Relaxed structures: Fe2Pd7

In Fe2Pd7, a fraction x of the Fe atoms was replaced by Ni. Every composition used one cell of 9 atoms with 2 of these sites, and the atoms and the lattice relaxed.

Fe2Pd7 (Fmmm), spin-polarized, relaxed in r2SCAN+rVV10:
{"group": "Fmmm", "cell": {"a": 3.938, "b": 11.057, "c": 11.818}, "sites": [["Fe", "8i", 0, 0, 0.3419], ["Pd", "4a", 0, 0, 0], ["Pd", "8h", 0, 0.1657, 0.5], ["Pd", "16m", 0, 0.1566, 0.1713]]}

Fe2Pd7 (Fmmm), spin-polarized, relaxed in HSE06:
{"group": "Fmmm", "cell": {"a": 3.994, "b": 10.972, "c": 12.002}, "sites": [["Fe", "8i", 0, 0, 0.3445], ["Pd", "4a", 0, 0, 0], ["Pd", "8h", 0, 0.1659, 0.5], ["Pd", "16m", 0, 0.1553, 0.1723]]}

FeNiPd7 (Fmm2), spin-polarized, relaxed in PBEsol:
{"group": "Fmm2", "cell": {"a": 3.818, "b": 11.352, "c": 11.517}, "sites": [["Fe", "4a", 0, 0, 0.331], ["Ni", "4a", 0, 0, 0.67], ["Pd", "4a", 0, 0, 0.9993], ["Pd", "8c", 0, 0.16, 0.1689], ["Pd", "8c", 0, 0.1603, 0.831], ["Pd", "8c", 0, 0.1639, 0.5]]}

FeNiPd7 (Fmm2), spin-polarized, relaxed in r2SCAN+rVV10:
{"group": "Fmm2", "cell": {"a": 3.854, "b": 11.317, "c": 11.601}, "sites": [["Fe", "4a", 0, 0, 0.3331], ["Ni", "4a", 0, 0, 0.6687], ["Pd", "4a", 0, 0, 0.9989], ["Pd", "8c", 0, 0.1589, 0.1691], ["Pd", "8c", 0, 0.1598, 0.8304], ["Pd", "8c", 0, 0.164, 0.5002]]}

FeNiPd7 (Fmm2), spin-polarized, relaxed in HSE06:
{"group": "Fmm2", "cell": {"a": 3.92, "b": 11.287, "c": 11.755}, "sites": [["Fe", "4a", 0, 0, 0.3395], ["Ni", "4a", 0, 0, 0.6638], ["Pd", "4a", 0, 0, 0.9981], ["Pd", "8c", 0, 0.1581, 0.17], ["Pd", "8c", 0, 0.1588, 0.8293], ["Pd", "8c", 0, 0.1648, 0.5]]}

Ni2Pd7 (Fmmm), spin-polarized, relaxed in PBEsol (doubtful: two programs disagree under PBEsol):
{"group": "Fmmm", "cell": {"a": 3.809, "b": 11.302, "c": 11.498}, "sites": [["Ni", "8i", 0, 0, 0.3312], ["Pd", "4a", 0, 0, 0], ["Pd", "8h", 0, 0.164, 0.5], ["Pd", "16m", 0, 0.1602, 0.1691]]}

Ni2Pd7 (Fmmm), spin-polarized, relaxed in r2SCAN+rVV10:
{"group": "Fmmm", "cell": {"a": 3.843, "b": 11.264, "c": 11.587}, "sites": [["Ni", "8i", 0, 0, 0.3321], ["Pd", "4a", 0, 0, 0], ["Pd", "8h", 0, 0.1638, 0.5], ["Pd", "16m", 0, 0.1592, 0.1695]]}

Ni2Pd7 (Fmmm), spin-polarized, relaxed in HSE06:
{"group": "Fmmm", "cell": {"a": 3.888, "b": 11.387, "c": 11.686}, "sites": [["Ni", "8i", 0, 0, 0.3337], ["Pd", "4a", 0, 0, 0], ["Pd", "8h", 0, 0.1642, 0.5], ["Pd", "16m", 0, 0.16, 0.1693]]}
